Relaxed structures: Rh(001) on ZnF2(110) (rutile structure)

The metal film is strained to fit the substrate, and the learned potential PET-MAD placed it. DFT then relaxed the substrate's upper half and the film's two nearest planes, with the rest of the film rigid.

The substrate's slab alone (48 F and 24 Zn atoms), relaxed in r2SCAN+rVV10:
72
Lattice="0 -6.2368 0 13.2453 -3.1184 0 0 0 27.8422" pbc="T T F"
F 3.311 -6.24 5.5
F 9.934 -6.24 5.5
F 3.311 -3.122 5.5
F 9.934 -3.122 5.5
F 7.85 -7.797 6.632
Zn 9.934 -7.799 6.641
F 12.017 -7.797 6.632
F 1.227 -4.679 6.632
Zn 3.311 -4.681 6.641
F 5.394 -4.679 6.632
F 7.85 -4.679 6.632
Zn 9.934 -4.681 6.641
F 12.017 -4.679 6.632
F 1.227 -1.56 6.632
Zn 3.311 -1.562 6.641
F 5.394 -1.561 6.632
Zn 6.622 -6.238 6.827
Zn -0.001 -3.12 6.827
Zn 6.622 -3.12 6.827
Zn -0.001 -0.001 6.827
F 3.312 -6.238 8.071
F 9.934 -6.238 8.071
F 3.312 -3.119 8.071
F 9.934 -3.12 8.071
F 6.622 -6.237 8.789
F 0 -3.119 8.789
F 6.622 -3.119 8.789
F 0 0 8.789
F 8.628 -7.796 10.085
F 11.24 -7.796 10.085
Zn 3.311 -6.237 10.085
Zn 9.934 -6.237 10.085
Zn 0 -4.678 10.085
F 2.005 -4.678 10.085
F 4.617 -4.678 10.085
Zn 6.623 -4.678 10.085
F 8.628 -4.678 10.085
F 11.24 -4.678 10.085
Zn 3.311 -3.118 10.085
Zn 9.934 -3.118 10.085
Zn 0 -1.559 10.085
F 2.005 -1.559 10.085
F 4.617 -1.559 10.085
Zn 6.623 -1.559 10.085
F 6.623 -6.237 11.38
F 0 -3.119 11.38
F 6.623 -3.119 11.38
F 0 0 11.38
F 3.31 -6.238 12.098
F 9.932 -6.238 12.098
F 3.31 -3.12 12.098
F 9.932 -3.12 12.098
Zn 6.62 -6.237 13.34
Zn 13.243 -6.237 13.34
Zn 6.62 -3.119 13.34
Zn 13.243 -3.119 13.34
F 7.848 -7.797 13.535
Zn 9.932 -7.798 13.528
F 12.015 -7.797 13.536
F 1.226 -4.678 13.535
Zn 3.309 -4.68 13.528
F 5.393 -4.678 13.536
F 7.848 -4.678 13.535
Zn 9.932 -4.68 13.528
F 12.015 -4.678 13.536
F 1.226 -1.56 13.535
Zn 3.309 -1.561 13.528
F 5.393 -1.56 13.536
F 3.308 -6.239 14.668
F 9.931 -6.239 14.668
F 3.308 -3.121 14.668
F 9.931 -3.121 14.668

The strained film alone (44 Rh atoms), relaxed in r2SCAN+rVV10:
44
Lattice="0 -6.2368 0 13.2453 -3.1184 0 0 0 27.8422" pbc="T T F"
Rh 11.19 -8.568 17.128
Rh 7.578 -7.151 17.128
Rh 9.986 -6.017 17.128
Rh 3.965 -5.733 17.128
Rh 12.394 -4.883 17.128
Rh 6.374 -4.6 17.128
Rh 0.353 -4.316 17.128
Rh 8.782 -3.466 17.128
Rh 2.761 -3.182 17.128
Rh 5.169 -2.048 17.128
Rh 1.557 -0.631 17.128
Rh 12.991 -9.278 18.898
Rh 9.379 -7.86 18.898
Rh 11.787 -6.726 18.898
Rh 5.767 -6.443 18.898
Rh 8.175 -5.309 18.898
Rh 2.154 -5.025 18.898
Rh 10.583 -4.175 18.898
Rh 4.563 -3.891 18.898
Rh 6.971 -2.757 18.898
Rh 0.95 -2.474 18.898
Rh 3.358 -1.34 18.898
Rh 11.185 -8.569 20.745
Rh 7.573 -7.152 20.745
Rh 9.981 -6.018 20.745
Rh 3.961 -5.734 20.745
Rh 12.389 -4.884 20.745
Rh 6.369 -4.6 20.745
Rh 0.348 -4.317 20.745
Rh 8.777 -3.467 20.745
Rh 2.756 -3.183 20.745
Rh 5.165 -2.049 20.745
Rh 1.552 -0.632 20.745
Rh 12.991 -9.278 22.639
Rh 9.379 -7.861 22.639
Rh 11.787 -6.727 22.639
Rh 5.767 -6.443 22.639
Rh 8.175 -5.309 22.639
Rh 2.154 -5.026 22.639
Rh 10.583 -4.175 22.639
Rh 4.563 -3.892 22.639
Rh 6.971 -2.758 22.639
Rh 0.95 -2.474 22.639
Rh 3.359 -1.34 22.639
